Computed properties of Y2AgAuTe (P-6m2)

Y2AgAuTe was modelled from Y2Cu2Te (P-6m2; itself a constructed crystal) by replacing Cu by Ag, then replacing 50% of the Ag by Au in an ordered pattern.

Method
We optimised the atoms and lattice with plane-wave PBEsol in our DFT code, keeping the symmetry. For comparison we relaxed it with the hybrid HSE06 (our DFT code), the machine-learned potential MACE-MPA-0 and r2SCAN (our DFT code).

Computing times, on virtual CPUs of a shared AMD EPYC server
Method | k-points | One run
PBEsol (our DFT code) | 5×9×9 | 26 s on 1 CPU
TM (VASP) | 5×9×9 | not given
r2SCAN (our DFT code) | 5×9×9 | 23 s on 1 CPU
HSE06 (our DFT code) | 4×7×7 | 44 s on 4 CPUs
HISS (our DFT code) | 4×7×7 | 38 s on 4 CPUs
MACE-MPA-0 | n/a | under 1 s on 1 CPU
One run is the wall time to compute the 5-atom cell from scratch, at fixed geometry with those k-points, plus any analysis of its bands, orbitals and charges, which differs between methods.

HSE06 tends to make a metal's bands too wide and its moments too large, so a GGA is often nearer to measurement. The density of states is a broadened average over interpolated bands, and can be 20% or more from the value at the Fermi level itself. The k-mesh alone can make changes of about 3% in the density of states, so its trend here is hardly resolved.

Structure
The crystal is hexagonal (P-6m2). Its primitive cell in extended XYZ format, in Å:
5
Lattice="0 0 -7.1806 2.2677 -3.9278 0 -2.2677 -3.9278 0" pbc="T T T"
Au 0 -5.237 0
Ag 0 -2.619 0
Y 0 0 -5.484
Y 0 0 -1.696
Te 0 -5.237 -3.59

Properties
Property | PBEsol | HSE06 | MACE-MPA-0 | r2SCAN
Formation energy (eV/atom) | −0.789 | −0.857 | −0.835 | −0.888
Volume per atom (Å³) | 25.58 | 26.65 | 26.95 | 26.63
Bulk modulus (GPa) | 73 | n/a | 64 | 67
Density of states at E_F (states/eV per atom) | 1.00 | 0.77 | n/a | 0.93
Shear modulus (GPa) | 11 | n/a | 22 | 6
Debye temperature from elasticity (K) | 135 | n/a | 189 | 105
Highest phonon at Γ (cm⁻¹) | 199 | 193 | 182 | 196

It has no band gap in PBEsol. It has none in HSE06 or HISS either.

Stability
At 0 K, PBEsol finds no imaginary vibration at the zone centre, though HSE06 finds it unstable against strain.